Relaxed crystal structures

BiVO4 (P6222), relaxed in r2SCAN:
{"group": "P6_222", "cell": {"a": 7.245, "c": 6.713}, "sites": [["Bi", "3c", 0.5, 0, 0], ["V", "3d", 0.5, 0, 0.5], ["O", "12k", 0.4417, 0.149, 0.3434]]}

BiVO4 (C2221), relaxed in r2SCAN:
{"group": "C222_1", "cell": {"a": 8.783, "b": 5.709, "c": 7.676}, "sites": [["Bi", "4b", 0, -0.006, 0.25], ["V", "4a", 0.3572, 0, 0], ["O", "8c", 0.2512, 0.0627, 0.1751], ["O", "8c", 0.4691, 0.2476, 0.957]]}

BiVO4 (Cmc21), relaxed in r2SCAN:
{"group": "Cmc2_1", "cell": {"a": 3.668, "b": 14.076, "c": 5.866}, "sites": [["Bi", "4a", 0, 0.1648, 0.18], ["V", "4a", 0, 0.4135, 0.2518], ["O", "4a", 0, 0.2998, 0.4792], ["O", "4a", 0, 0.3427, 1.0261], ["O", "4a", 0, 0.4752, 0.6456], ["O", "4a", 0, 0.9111, 0.3342]]}

BiVO4 (P3121), relaxed in r2SCAN:
{"group": "P3_121", "cell": {"a": 5.419, "c": 11.436}, "sites": [["Bi", "3a", 0.4109, 0, "1/3"], ["V", "3b", 0.3266, 0, "5/6"], ["O", "6c", 0.5301, 0.4577, 0.3851], ["O", "6c", 0.2991, 0.3008, 0.8688]]}

BiVO4 (Ama2), relaxed in r2SCAN:
{"group": "Ama2", "cell": {"a": 9.408, "b": 9.292, "c": 4.899}, "sites": [["Bi", "4b", 0.25, 0.2242, 0.457], ["V", "4a", 0, 0, 0.0075], ["O", "8c", 0.1052, 0.1047, 0.2071], ["O", "8c", 0.1043, 0.3922, 0.3078]]}

BiVO4 (Ama2), relaxed in r2SCANh:
{"group": "Ama2", "cell": {"a": 9.369, "b": 9.251, "c": 4.933}, "sites": [["Bi", "4b", 0.25, 0.223, 0.457], ["V", "4a", 0, 0, 0.0103], ["O", "8c", 0.105, 0.1047, 0.2079], ["O", "8c", 0.1042, 0.3923, 0.3132]]}

BiVO4 (C2221), relaxed in r2SCAN:
{"group": "C222_1", "cell": {"a": 4.878, "b": 8.694, "c": 8.003}, "sites": [["Bi", "4b", 0, 0.1782, 0.25], ["V", "4a", 0.477, 0, 0], ["O", "8c", 0.1767, 0.3401, 0.983], ["O", "8c", 0.244, 0.4868, 0.3319]]}
